Relaxed point defects in Sr2MgO2Te (P4/mmm)

Each is one defect in a periodic cell, named by the atoms that it adds and removes. Nearby atoms may have rearranged, and its site needn't be the most stable one. Unless it was free, the lattice is the bulk crystal's, which may come from another functional.

One O vacancy (Mg8O15Sr16Te8, charge +1, atomic moments summing to 0.3 μB), loosely relaxed in r2SCAN+rVV10:
47
Lattice="0 8.1928 -6.9232 8.1928 0 -6.9232 -8.1928 0 -6.9232" pbc="T T T"
Te -0.003 4.088 -17.264
Sr -2.048 6.18 -15.451
Sr 2.051 6.18 -15.452
O -2.004 4.029 -13.851
O 2.006 4.029 -13.852
Mg 0 4.227 -13.857
O 4.098 6.145 -13.85
O 0 6.19 -13.851
O -4.095 6.144 -13.85
Sr -2.13 2.052 -12.216
Sr 2.132 2.054 -12.216
Sr -6.141 6.11 -12.248
Sr 6.144 6.111 -12.248
Sr -2.045 6.173 -12.25
Sr 2.049 6.172 -12.249
Te -0.004 0.011 -10.441
Te -4.094 4.124 -10.383
Te -0.004 4.08 -10.427
Te 4.107 4.127 -10.379
Te -4.093 8.177 -10.396
Te 4.107 8.18 -10.397
Sr -6.06 2.046 -8.56
Sr 6.062 2.044 -8.561
Sr -2.035 2.046 -8.514
Sr 2.038 2.045 -8.514
Sr -2.047 6.118 -8.526
Sr 2.049 6.117 -8.528
Mg -4.094 0.001 -6.924
O -2.048 0.004 -6.926
Mg 0.001 0.016 -6.923
O 2.051 0.003 -6.926
Mg 4.096 0.002 -6.923
O -6.186 0.068 -6.926
O 6.19 0.068 -6.924
O -4.088 2.048 -6.926
O 0.002 2.049 -6.927
O 4.091 2.049 -6.926
Mg -4.093 4.095 -6.93
O -2.048 4.094 -6.927
Mg 0.002 4.081 -6.93
O 2.051 4.093 -6.927
Mg 4.097 4.095 -6.93
O 0.003 6.099 -6.925
Mg 0.003 8.063 -6.919
Sr -2.033 2.052 -5.339
Sr 2.037 2.05 -5.339
Te -0.002 0.016 -3.419

One Te vacancy (Mg8O16Sr16Te7, charge +2), loosely relaxed in r2SCAN+rVV10:
47
Lattice="0 8.1928 -6.9232 8.1928 0 -6.9232 -8.1928 0 -6.9232" pbc="T T T"
Te -0.006 4.296 -17.315
Te -3.887 8.179 -17.309
Sr -2.084 6.117 -15.39
Sr 2.083 6.112 -15.377
O 0.001 2.039 -13.869
O -2.052 4.103 -13.856
Mg 0.001 4.094 -13.851
O -4.092 6.139 -13.85
O -6.155 8.191 -13.866
Mg -4.096 8.19 -13.855
Mg 4.095 8.192 -13.856
O 6.154 8.188 -13.87
O 2.052 4.093 -13.85
O 4.101 6.141 -13.849
O -0.003 6.151 -13.836
O -2.039 8.187 -13.836
O 2.037 8.191 -13.833
Mg -0.001 8.191 -13.678
Sr -2.078 2.082 -12.329
Sr 2.078 2.077 -12.321
Sr -6.113 6.109 -12.331
Sr 6.116 6.114 -12.312
Sr -2.067 6.117 -12.235
Sr 2.075 6.113 -12.244
Te 3.892 0.008 -10.399
Te 0.005 3.898 -10.39
Te -4.093 4.097 -10.397
Te 4.098 4.096 -10.388
Te 0.001 8.189 -10.395
Sr -2.073 6.118 -8.55
Sr -6.127 2.07 -8.542
Sr -2.078 2.077 -8.451
Sr 2.085 2.073 -8.46
Sr 6.12 2.077 -8.535
Sr 2.078 6.116 -8.535
O -4.099 2.05 -6.929
O 0.005 2.038 -6.914
O 4.097 2.05 -6.93
Mg -4.096 4.096 -6.924
O -2.051 4.099 -6.929
Mg 0.001 4.096 -6.927
O 2.053 4.093 -6.931
Mg 4.097 4.094 -6.932
O -0.002 6.154 -6.947
Sr -2.071 2.074 -5.324
Sr 2.075 2.074 -5.317
Mg 0 0.001 -0.181

One Te vacancy (Mg8O16Sr16Te7, charge +1, atomic moments summing to 0.2 μB), relaxed in r2SCAN+rVV10:
47
Lattice="0 8.1928 -6.9232 8.1928 0 -6.9232 -8.1928 0 -6.9232" pbc="T T T"
Te 0.001 4.205 -17.315
Sr -2.049 6.142 -15.414
Sr 2.052 6.138 -15.409
O 0 2.042 -13.867
O -2.048 4.094 -13.856
Mg 0.001 4.095 -13.852
O -4.094 6.142 -13.855
O 4.098 6.143 -13.85
Mg -4.095 8.191 -13.851
Mg 4.097 8.191 -13.851
O 2.049 4.094 -13.85
O 0 6.148 -13.838
Mg 0.001 8.192 -13.748
Sr 2.052 2.048 -12.288
Sr -2.053 2.052 -12.291
Sr -6.139 6.139 -12.297
Sr -2.065 6.124 -12.254
Sr 2.066 6.126 -12.255
Sr 6.144 6.144 -12.29
Te -3.98 -0.001 -10.388
Te 3.983 0.002 -10.391
Te -0.002 3.983 -10.389
Te -4.095 4.094 -10.396
Te 4.098 4.095 -10.391
Te -0.001 8.192 -10.394
Sr 2.05 2.048 -8.492
Sr -6.126 2.066 -8.53
Sr -2.051 2.051 -8.49
Sr 6.126 2.066 -8.532
Sr -2.066 6.124 -8.528
Sr 2.067 6.123 -8.527
Mg 0.001 8.191 -7.034
O -6.148 0 -6.948
O -2.044 0 -6.911
O 2.046 0 -6.912
O 6.149 0 -6.947
O -4.095 2.047 -6.927
O 0.001 2.043 -6.913
O 4.098 2.047 -6.932
Mg -4.096 4.095 -6.924
O -2.048 4.094 -6.926
Mg 0.001 4.095 -6.929
O 2.05 4.093 -6.932
Mg 4.097 4.095 -6.932
O 0 6.147 -6.945
Sr -2.066 2.065 -5.327
Sr 2.069 2.066 -5.329

One Sr vacancy (Mg8O16Sr15Te8, charge -2), relaxed in r2SCAN+rVV10:
47
Lattice="0 8.1928 -6.9232 8.1928 0 -6.9232 -8.1928 0 -6.9232" pbc="T T T"
Te -0.025 8.175 -17.294
Sr 2.045 6.139 -15.462
Sr -2.055 6.144 -15.414
O 2.045 4.215 -13.954
O -6.148 8.082 -13.952
O -0.112 2.051 -13.949
O 2.045 8.191 -13.874
Mg 0.034 0.04 -13.774
O -2.049 4.113 -13.827
Mg 0.034 4.063 -13.774
Mg 4.056 4.063 -13.773
O -4.088 6.15 -13.824
O -0.016 6.147 -13.826
O 4.106 6.146 -13.827
O -2.053 8.183 -13.824
O 6.144 8.183 -13.824
Sr -2.01 2.056 -12.275
Sr 2.048 6.107 -12.27
Sr -6.147 6.189 -12.272
Sr -2.051 6.146 -12.239
Sr 6.139 6.142 -12.24
Te -4.111 4.089 -10.429
Te -0.022 4.123 -10.375
Te 4.117 4.125 -10.371
Te -4.079 8.175 -10.373
Sr 2.046 2.053 -8.657
Sr -2.062 2.053 -8.534
Sr 6.149 2.055 -8.537
Sr -2.052 6.146 -8.49
Sr 2.048 6.155 -8.539
Sr -6.147 2.054 -8.214
O -3.991 2.051 -7.026
O -0.007 2.051 -6.951
O 4.096 2.05 -6.95
O 2.045 4.104 -6.951
Mg -0.002 0.004 -6.923
Mg 4.093 0.004 -6.923
O -2.053 4.113 -6.905
Mg -0.002 4.099 -6.924
Mg 4.093 4.099 -6.923
O -0.015 6.15 -6.901
Mg -4.137 0.04 -6.849
Sr 2.044 2.052 -5.372
Sr -2.093 2.057 -5.349
Te 0.01 0.013 -3.506
Te 4.082 0.014 -3.504
Te 0.007 4.09 -3.503

One interstitial O atom (Mg8O17Sr16Te8, charge -2), loosely relaxed in r2SCAN+rVV10:
49
Lattice="0 8.1928 -6.9232 8.1928 0 -6.9232 -8.1928 0 -6.9232" pbc="T T T"
Te 0.02 4.165 -17.339
Sr -2.056 6.116 -15.389
Sr 2.103 6.115 -15.384
O 0.023 2.131 -14.143
Mg 0.022 4.109 -13.854
O -2.029 4.104 -13.829
O 2.075 4.103 -13.825
O -4.072 6.147 -13.83
O 4.12 6.147 -13.823
O 0.022 6.115 -13.706
Mg -4.074 4.102 -13.644
Mg 4.119 4.102 -13.648
O 0.023 0.007 -12.323
Sr -1.759 1.797 -12.294
Sr 1.812 1.806 -12.299
Sr -6.385 6.408 -12.289
Sr 6.426 6.401 -12.298
Sr -2.022 6.153 -12.22
Sr 2.063 6.154 -12.221
Te -4.072 4.106 -10.475
Te 4.12 4.104 -10.465
Te -4.01 0.003 -10.421
Te 0.024 4.035 -10.416
Te 0.029 0.005 -9.686
Sr -6.054 2.124 -8.54
Sr -2.055 2.085 -8.454
Sr 2.101 2.089 -8.462
Sr 6.1 2.12 -8.54
Sr -2.096 6.083 -8.549
Sr 2.137 6.081 -8.542
O -6.044 0.004 -7.218
O 6.09 0.003 -7.215
O 0.022 6.073 -7.218
Mg -4.064 0.004 -6.928
Mg 0.024 0.006 -6.904
Mg 4.111 0.006 -6.924
O -4.074 2.056 -6.9
O 4.12 2.057 -6.906
O -2.029 4.106 -6.901
Mg 0.023 4.094 -6.931
O 2.075 4.105 -6.906
O -2.059 0.003 -6.78
O 2.106 0.003 -6.786
O 0.022 2.089 -6.785
Sr -2.018 2.051 -5.301
Sr 2.063 2.052 -5.311
Te -4.135 0.005 -3.497
Te 0.03 0.006 -3.458
Mg 0.023 0.006 -0.348

One interstitial O atom (Mg8O17Sr16Te8, charge -1, atomic moments summing to 0.7 μB), loosely relaxed in r2SCAN+rVV10:
49
Lattice="0 8.1928 -6.9232 8.1928 0 -6.9232 -8.1928 0 -6.9232" pbc="T T T"
Sr -2.066 6.111 -15.396
Sr 2.112 6.111 -15.398
O 0.023 2.099 -14.054
Mg 0.023 4.106 -13.863
O -2.027 4.096 -13.829
O 2.073 4.097 -13.829
O -4.08 6.148 -13.83
O 0.025 6.13 -13.78
O 4.122 6.148 -13.828
Mg -4.074 4.101 -13.696
Mg 4.12 4.102 -13.693
Sr -1.866 1.888 -12.297
Sr 1.913 1.89 -12.297
Sr -6.282 6.315 -12.292
Sr 6.327 6.315 -12.299
Sr -2.018 6.16 -12.247
Sr 2.065 6.157 -12.237
O 0.025 0.007 -12.104
Te -4.075 4.103 -10.462
Te 4.119 4.103 -10.459
Te -4.025 0.005 -10.418
Te 0.02 4.053 -10.418
Te -8.172 4.152 -10.417
Te 0.028 0.006 -9.844
Sr -6.077 2.094 -8.542
Sr -2.069 2.092 -8.469
Sr 2.117 2.093 -8.473
Sr 6.123 2.092 -8.54
Sr -2.069 6.111 -8.54
Sr 2.114 6.109 -8.546
O -6.076 0.004 -7.131
O 6.122 0.005 -7.133
O 0.024 6.105 -7.13
Mg -4.069 0.005 -6.936
O -2.044 0.006 -6.857
Mg 0.023 0.006 -6.898
O 2.09 0.004 -6.855
Mg 4.114 0.005 -6.936
O -4.079 2.056 -6.905
O 0.023 2.074 -6.856
O 4.124 2.054 -6.906
O -2.026 4.108 -6.905
Mg 0.023 4.098 -6.94
O 2.072 4.109 -6.907
Sr -2.02 2.046 -5.32
Sr 2.067 2.048 -5.322
Te -4.122 0.004 -3.494
Te 0.03 0.006 -3.48
Mg 0.023 0.007 -0.193

One interstitial Sr atom (Mg8O16Sr17Te8, charge +2), loosely relaxed in r2SCAN+rVV10:
49
Lattice="0 8.1928 -6.9232 8.1928 0 -6.9232 -8.1928 0 -6.9232" pbc="T T T"
Te -4.013 8.188 -17.302
Te 4.36 8.182 -16.714
Sr -1.928 6.124 -15.5
Sr 2.091 6.173 -15.386
Mg -3.953 8.189 -14.575
O -2.053 8.189 -14.014
O -2.103 4.219 -13.852
Mg -0.068 4.191 -13.938
O -0.007 6.183 -13.87
Mg -0.049 -0.001 -13.779
O -0.036 2.152 -13.761
O 2.013 4.168 -13.849
Mg 0.007 8.192 -13.79
O 2.07 8.189 -13.782
Mg 4.149 8.189 -13.821
O 4.113 6.109 -13.738
O -4.256 6.308 -13.676
O 6.174 8.188 -13.696
Sr -2.077 6.177 -12.25
Sr -2.084 2.089 -12.228
Sr -6.414 5.601 -12.151
Sr 6.109 6.097 -12.219
Sr 2.063 6.225 -12.228
Sr 1.767 2.601 -12.143
Te 0.21 0.004 -10.542
Te -0.013 8.189 -10.454
Te 8.08 4.003 -10.284
Te -4.128 4.084 -10.305
Te 4.06 4.103 -10.307
Te -0.117 4.189 -10.288
Sr -1.928 2.067 -8.576
Sr 2.091 2.009 -8.454
Sr -6.262 2.077 -8.51
Sr 1.932 6.117 -8.509
Sr 6.172 2.098 -8.41
Sr -2.024 6.086 -8.409
O -6.319 0 -7.334
Mg -0.065 4 -7.011
O -0.009 2.007 -6.941
O -2.102 3.973 -6.926
O 2.016 4.022 -6.928
Mg -4.12 4.064 -6.932
Mg 4.074 4.122 -6.932
O -4.254 1.886 -6.754
O 4.114 2.077 -6.819
O -0.038 6.039 -6.837
Sr -5.146 0.008 -5.408
Sr -2.076 2.012 -5.331
Sr 2.066 1.965 -5.305

One interstitial Mg atom (Mg9O16Sr16Te8, charge +2), loosely relaxed in r2SCAN+rVV10:
49
Lattice="0 8.1928 -6.9232 8.1928 0 -6.9232 -8.1928 0 -6.9232" pbc="T T T"
Te -0.025 4.112 -17.239
Sr -2.115 6.175 -15.392
Sr 2.048 6.193 -15.412
Mg -0.034 4.181 -13.979
O -2.048 4.114 -13.87
O 2.048 4.228 -13.922
Mg 0.017 0.022 -13.76
O 0.066 2.106 -13.84
O -4.166 6.13 -13.84
O -0.026 6.194 -13.835
O 4.123 6.192 -13.836
Sr 2.049 2.576 -12.342
Sr -6.143 5.661 -12.339
Sr 2.05 6.238 -12.253
Sr -2.056 2.115 -12.238
Sr -2.039 6.119 -12.249
Sr 6.134 6.118 -12.247
Mg 2.046 0.022 -11.442
Te -4.106 0.023 -10.321
Te -0.199 0.026 -10.265
Te -4.067 4.108 -10.315
Te -0.027 4.124 -10.315
Te 4.121 4.119 -10.315
Sr -6.145 2.12 -8.555
Sr 2.049 6.121 -8.558
Sr 2.05 2.039 -8.49
Sr -2.119 2.062 -8.481
Sr 6.212 2.058 -8.481
Sr -1.982 6.17 -8.471
Mg -0.034 4.056 -7.056
Mg 4.131 4.054 -7.056
Mg -4.062 4.18 -7.056
O 2.048 4.008 -7
O -2.101 0.025 -6.852
Mg -0.042 0.021 -6.887
O 2.048 0.021 -6.909
Mg 4.139 0.019 -6.885
O 6.198 0.022 -6.854
O -0.029 2.043 -6.913
O 4.127 2.041 -6.911
O -4.163 2.106 -6.921
O -2.048 4.114 -6.94
O 0.07 6.131 -6.921
Mg -4.113 0.022 -6.835
O -6.145 0.023 -6.402
Sr 2.05 1.996 -5.329
Sr -2.042 2.117 -5.313
Te 0.01 0.024 -3.396
Te -3.9 0.023 -3.345

O in place of one Sr atom (Mg8O17Sr15Te8, charge +2), loosely relaxed in r2SCAN+rVV10:
48
Lattice="0 8.1928 -6.9232 8.1928 0 -6.9232 -8.1928 0 -6.9232" pbc="T T T"
Te -0.057 4.263 -17.391
Sr -2.064 6.155 -15.418
Sr 2 6.16 -15.45
O -0.172 2.049 -14.09
O 2.013 4.213 -14.025
O -6.177 8.073 -14.029
Mg 0 0.058 -13.888
Mg -0.002 4.04 -13.898
O -2.096 4.112 -13.903
Mg 4.027 4.061 -13.862
O -4.112 6.147 -13.893
O -0.051 6.14 -13.886
O 4.081 6.137 -13.869
O -2.069 8.178 -13.881
O 6.099 8.178 -13.895
O 2.011 8.178 -13.834
Mg 4.054 8.171 -13.824
Sr -2.154 2.058 -12.422
Sr -2.073 6.122 -12.36
Sr 2.012 6.065 -12.361
Sr -6.177 6.22 -12.36
Sr 6.123 6.164 -12.348
Te 0.138 0.638 -10.626
Te 0.119 3.523 -10.608
Te 3.998 0.057 -10.471
O 3.298 2.039 -10.536
Te 4 4.001 -10.476
Te -0.048 8.001 -10.469
Te -4.087 4.275 -10.446
Te 4.129 8.023 -10.447
Sr 6.139 2.041 -8.603
Sr -2.094 2.056 -8.519
Sr -2.062 6.129 -8.475
Sr 1.995 6.125 -8.531
Sr 2.035 2.047 -8.365
Sr -6.168 2.048 -8.222
O -4.009 2.045 -7.057
Mg -4.165 0.03 -6.953
O 4.049 2.047 -6.938
O -2.071 4.107 -6.949
O 2.01 4.109 -6.909
Mg 4.053 4.115 -6.913
O -0.049 6.148 -6.939
Mg -0.03 0.001 -6.813
O -0.038 2.045 -6.827
Mg -0.031 4.089 -6.805
Sr -2.108 2.039 -5.401
Sr 2.001 2.045 -5.254

O in place of one Sr atom (Mg8O17Sr15Te8, charge +4, atomic moments summing to 1.3 μB), loosely relaxed in r2SCAN+rVV10:
48
Lattice="0 8.1928 -6.9232 8.1928 0 -6.9232 -8.1928 0 -6.9232" pbc="T T T"
Te -0.076 4.118 -17.196
Sr -2.197 6.278 -15.477
Sr 1.956 6.28 -15.475
Mg -0.165 4.219 -14.119
O -2.118 4.102 -13.879
O -4.184 6.19 -13.87
O -0.058 6.196 -13.919
Mg 4.063 4.139 -13.786
O 3.96 6.163 -13.839
Mg 8.122 8.177 -13.784
O 1.899 4.001 -13.67
O 0.073 2.142 -13.622
Te 1.631 2.427 -12.397
Sr -2.096 6.198 -12.367
Sr -2.202 2.1 -12.289
Sr -6.266 6.155 -12.268
Sr 1.914 6.294 -12.305
Sr 6.091 6.19 -12.23
Te -0.02 0.274 -10.495
Te 3.814 4.337 -10.48
Te -4.163 7.911 -10.457
Te -4.037 4.245 -10.384
Te -0.123 8.092 -10.371
O 4.25 1.716 -10.248
Sr -6.116 1.956 -8.597
Sr 5.953 2.04 -8.566
Sr 2.094 2.073 -8.579
Sr 1.961 6.208 -8.465
Sr -2.131 2.07 -8.425
Sr -2.127 6.199 -8.411
O -6.259 0.029 -7.009
O 1.97 0.053 -6.968
O -4.193 2.11 -6.976
O 1.952 4.132 -6.955
O -2.15 0.049 -6.933
Mg -0.091 0.088 -6.949
O 6.092 0.081 -6.914
O -0.078 2.1 -6.948
O 4.014 2.086 -6.927
O -2.113 4.137 -6.878
Mg 4.003 4.152 -6.918
O -0.087 6.147 -6.876
Mg 4.017 0.028 -6.849
Mg -4.229 0.056 -6.832
Mg -0.084 4.099 -6.799
Sr 1.937 2.086 -5.389
Sr -2.217 2.062 -5.266
Te 4.033 0.007 -3.543

O in place of one Sr atom (Mg8O17Sr15Te8, charge -2), relaxed in r2SCAN+rVV10:
48
Lattice="0 8.1928 -6.9232 8.1928 0 -6.9232 -8.1928 0 -6.9232" pbc="T T T"
Te -0.082 8.111 -17.289
Sr -2.044 6.14 -15.453
Sr 2.062 6.135 -15.498
O -0.122 2.033 -14.018
O 2.057 4.21 -14.024
O -6.139 8.066 -13.971
Mg 0.042 4.047 -13.87
O -2.036 4.096 -13.874
O -0.008 6.125 -13.869
Mg 0.012 8.175 -13.893
O 2.059 8.154 -13.884
Mg 0.048 0.027 -13.786
Mg 4.065 4.043 -13.798
O -4.077 6.141 -13.846
O 4.127 6.126 -13.836
O -2.049 8.172 -13.845
Mg 4.1 8.18 -13.847
O 6.155 8.16 -13.837
Sr -2.004 2.031 -12.314
Sr -2.052 6.142 -12.318
Sr 2.059 6.077 -12.318
Sr -6.133 6.168 -12.297
Sr 6.158 6.126 -12.232
O 1.389 2.758 -10.939
Te 0.014 4.04 -10.456
Te -0.009 8.111 -10.45
Te -4.008 4.101 -10.443
Te 4.19 4.18 -10.352
Te -4.054 8.155 -10.403
Sr 2.07 2.023 -8.758
Sr -2.061 2.011 -8.551
Sr 6.154 2.029 -8.584
Sr -2.061 6.157 -8.452
Sr 2.069 6.153 -8.541
Sr -6.133 2.031 -8.227
O -3.973 2.036 -7.046
O -0.005 2.028 -6.969
O 4.129 2.031 -6.966
O 2.061 4.091 -6.977
Mg 4.108 4.082 -6.983
O -2.037 4.093 -6.921
Mg 0.015 4.075 -6.927
O -0.006 6.129 -6.921
Mg -4.134 0.03 -6.849
Sr -2.079 2.036 -5.361
Sr 2.062 2.032 -5.439
Te 4.062 0.03 -3.54
Te 0.065 4.024 -3.543

O in place of one Sr atom (Mg8O17Sr15Te8, charge -1, atomic moments summing to 0.6 μB), loosely relaxed in r2SCAN+rVV10:
48
Lattice="0 8.1928 -6.9232 8.1928 0 -6.9232 -8.1928 0 -6.9232" pbc="T T T"
Te 0.011 8.145 -17.344
Sr -2.029 6.129 -15.455
Sr 2.066 6.115 -15.451
O -0.115 1.99 -14.004
O 2.047 4.146 -13.982
O -6.138 8.044 -13.961
Mg 0.01 4.009 -13.873
O -2.048 4.06 -13.914
O -4.071 6.107 -13.871
O -0.007 6.091 -13.88
O 4.109 6.088 -13.852
O -2.033 8.14 -13.882
Mg 0.038 8.144 -13.916
O 2.053 8.142 -13.912
Mg 4.069 8.141 -13.888
O 6.142 8.126 -13.866
Mg -8.135 8.178 -13.804
Mg -4.142 8.19 -13.802
Sr -2.034 1.939 -12.365
Sr 2.044 5.974 -12.262
Sr 6.158 6.133 -12.285
Sr -6.126 6.158 -12.323
Sr -2.062 6.163 -12.334
Te -3.99 4.036 -10.47
Te -0.382 4.069 -10.453
Te 0.025 8.111 -10.468
Te 4.076 8.142 -10.472
Te 4.378 4.026 -10.444
Te -4.082 8.137 -10.419
O 1.606 4.354 -10.257
Sr 2.046 2.119 -8.762
Sr -2.066 1.933 -8.554
Sr 6.163 1.946 -8.578
Sr 2.083 6.1 -8.556
Sr -2.074 6.141 -8.491
Sr -6.133 1.983 -8.225
O -3.973 1.996 -7.058
O 0.012 2.01 -7.01
O 4.1 1.999 -7.008
Mg 4.117 4.049 -6.962
O 2.057 4.052 -6.981
Mg -4.112 4.003 -6.88
O -2.041 4.064 -6.909
Mg -0.006 4.055 -6.911
O -0.008 6.099 -6.938
Sr 2.066 1.963 -5.455
Sr -2.048 1.966 -5.41
Te 0.019 4.022 -3.541

O in place of one Sr atom (Mg8O17Sr15Te8, charge -3, atomic moments summing to 0.7 μB), loosely relaxed in r2SCAN+rVV10:
48
Lattice="0 8.1928 -6.9232 8.1928 0 -6.9232 -8.1928 0 -6.9232" pbc="T T T"
Mg -0.046 8.149 -20.571
Te -0.062 8.133 -17.338
Sr -2.103 6.091 -15.356
Sr 1.95 6.186 -15.369
O 4.069 6.16 -14.037
O 1.968 4.058 -13.924
Mg -0.049 4.058 -13.766
O -0.073 6.101 -13.8
Mg -4.137 8.147 -13.769
O -2.094 8.124 -13.799
O 6.1 8.132 -13.792
O -0.04 2.005 -13.743
O -2.081 4.06 -13.712
O -4.135 6.115 -13.713
O -6.19 8.156 -13.743
Mg -0.027 8.167 -13.688
O 2 8.013 -13.627
Sr 5.974 5.977 -12.262
Sr 2.204 5.958 -12.197
Sr -2.092 6.104 -12.189
Sr -2.101 2 -12.149
Sr 2.155 2.156 -12.093
Sr -6.194 6.095 -12.148
O 4.195 4.198 -12.014
Te -0.048 4.091 -10.385
Te -4.105 8.145 -10.38
Te -4.177 4.019 -10.305
Te 8.069 4.061 -10.293
Te 4.058 8.072 -10.29
Te -0.026 8.168 -10.348
Te 3.897 3.9 -9.733
Sr -2.055 6.139 -8.52
Sr -6.222 1.974 -8.438
Sr -2.008 1.952 -8.446
Sr 6.109 1.974 -8.376
Sr 1.972 6.11 -8.377
O -2.034 4.07 -7.116
Mg 4.006 0.003 -6.964
O -4.137 1.971 -6.999
Mg 0.002 4.009 -6.962
Mg -4.13 4.064 -7.024
O -0.063 6.102 -6.869
Mg 4.015 4.018 -6.845
O -0.178 2.002 -6.709
O 4.158 1.985 -6.687
O 1.983 4.163 -6.684
Sr 1.989 1.991 -5.539
Sr -2.237 2.205 -5.275

O in place of one Mg atom (Mg7O17Sr16Te8, charge -2), loosely relaxed in r2SCAN+rVV10:
48
Lattice="0 8.1928 -6.9232 8.1928 0 -6.9232 -8.1928 0 -6.9232" pbc="T T T"
Sr 2.154 6.139 -15.448
Sr -2.028 6.17 -15.442
Mg -4.062 4.135 -13.858
O 2.115 4.133 -13.853
O -2.012 4.205 -13.855
Mg 0.073 4.206 -13.85
O 4.178 6.102 -13.872
O -4.049 6.15 -13.852
O 0.077 6.182 -13.852
O -1.997 8.191 -13.851
O 0.005 2.276 -13.846
O 5.961 8.192 -13.047
Sr 1.96 1.934 -12.323
Sr -1.903 2.179 -12.252
Sr 2.161 6.148 -12.262
Sr -2.029 6.173 -12.266
Sr -6.231 6.261 -12.332
Sr 6.286 6.013 -12.248
Te -8.097 4.09 -10.386
Te -4.058 4.095 -10.392
Te 0.095 4.096 -10.395
Te 4.132 4.096 -10.391
Te -4.073 0.003 -10.304
Te 0.051 0.005 -10.233
Sr -6.238 1.933 -8.456
Sr -2.027 2.019 -8.514
Sr 2.156 2.053 -8.53
Sr 6.285 2.168 -8.529
Sr -1.907 6.027 -8.527
Sr 1.959 6.261 -8.445
O 6.051 0.004 -7.622
Mg 4.15 0 -6.954
O -5.979 0.004 -6.924
Mg -4.03 -0.001 -6.945
Mg 0.08 -0.001 -6.933
O 2.15 0.001 -6.929
O -4.055 2.043 -6.93
O 0.08 2.009 -6.928
O 4.178 2.09 -6.947
O -2.012 3.99 -6.931
Mg 0.075 3.986 -6.928
Mg -4.062 4.057 -6.936
O 2.116 4.055 -6.93
O 0.003 5.917 -6.921
Sr -2.029 2.018 -5.349
Sr 2.162 2.045 -5.332
Te 0.046 -0.001 -3.616
Te -4.067 0.001 -3.521

O in place of one Mg atom (Mg7O17Sr16Te8, charge -4), loosely relaxed in r2SCAN+rVV10:
48
Lattice="0 8.1928 -6.9232 8.1928 0 -6.9232 -8.1928 0 -6.9232" pbc="T T T"
Te -0.006 8.178 -16.62
Sr -2.093 6.096 -15.455
Sr 2.099 6.099 -15.446
O 0.005 2.283 -14.126
O 5.912 8.191 -14.123
O -2.059 4.134 -13.896
O 2.067 4.132 -13.891
Mg 0.004 4.172 -13.871
O -4.054 6.129 -13.893
O 4.064 6.129 -13.89
Mg -4.017 8.192 -13.865
Mg -4.092 4.096 -13.76
Mg 4.1 4.096 -13.757
Mg 0.003 8.192 -13.833
O 0.003 6.133 -13.742
O -2.056 8.192 -13.742
O 2.062 8.192 -13.742
O 0.005 0.001 -12.356
Sr -1.685 1.691 -12.412
Sr 1.705 1.703 -12.415
Sr -6.499 6.504 -12.414
Sr 6.499 6.494 -12.415
Sr -2.063 6.122 -12.277
Sr 2.068 6.126 -12.276
Te 0 4.029 -10.463
Te -4.091 4.1 -10.467
Te 4.105 4.099 -10.461
Te -4.16 8.19 -10.469
Sr -6.179 2.007 -8.533
Sr 6.187 2.006 -8.527
Sr -2.093 2.095 -8.522
Sr 2.104 2.099 -8.527
Sr -2.008 6.185 -8.53
Sr 2.013 6.186 -8.525
O -5.906 0.001 -7.2
O 0.002 5.907 -7.2
O -4.056 2.062 -6.966
O 4.064 2.063 -6.97
O -2.059 4.061 -6.968
O 2.067 4.062 -6.97
Mg 4.023 0 -6.938
Mg 0.004 4.018 -6.947
O 0.003 2.058 -6.819
Sr -2.06 2.068 -5.353
Sr 2.07 2.069 -5.357
Te 0 0.001 -3.587
Te 4.177 -0.001 -3.548
Te 0.001 4.173 -3.539

O in place of one Mg atom (Mg7O17Sr16Te8, charge -3, atomic moments summing to 0.7 μB), loosely relaxed in r2SCAN+rVV10:
48
Lattice="0 8.1928 -6.9232 8.1928 0 -6.9232 -8.1928 0 -6.9232" pbc="T T T"
O 0.003 8.192 -19.061
Te 0.004 8.192 -16.768
Sr -2.092 6.096 -15.454
Sr 2.099 6.098 -15.45
O 0.003 2.256 -14.05
O -2.057 4.125 -13.89
O 2.065 4.126 -13.887
Mg 0.003 4.17 -13.88
O -4.064 6.132 -13.89
O 4.071 6.131 -13.888
Mg -4.093 4.096 -13.786
Mg 4.1 4.096 -13.782
O 0.005 6.146 -13.804
Sr -1.78 1.784 -12.4
Sr 1.791 1.788 -12.404
Sr -6.405 6.41 -12.4
Sr 6.408 6.404 -12.403
Sr -2.067 6.121 -12.291
Sr 2.074 6.123 -12.286
Te 0.002 4.041 -10.465
Te -4.095 4.096 -10.48
Te 4.098 4.096 -10.477
Sr -6.198 1.989 -8.526
Sr 6.205 1.99 -8.525
Sr -2.091 2.096 -8.526
Sr 2.102 2.097 -8.531
Sr -1.987 6.202 -8.525
Sr 1.996 6.202 -8.526
O -5.934 -0.001 -7.126
O 5.942 0 -7.126
O 0.005 5.937 -7.125
Mg -4.019 -0.001 -6.955
Mg 4.028 0 -6.954
O -4.064 2.061 -6.963
O 4.071 2.06 -6.966
Mg 0.004 4.024 -6.957
O -2.057 4.068 -6.964
O 2.064 4.068 -6.966
O -2.043 0.001 -6.88
Mg 0.005 0 -6.909
O 2.052 -0.001 -6.88
O 0.004 2.047 -6.88
Sr -2.064 2.071 -5.364
Sr 2.075 2.072 -5.367
Te 0.003 0.002 -3.625
Te -4.149 0 -3.54
Te 4.15 0 -3.54
Te 0.004 4.147 -3.542
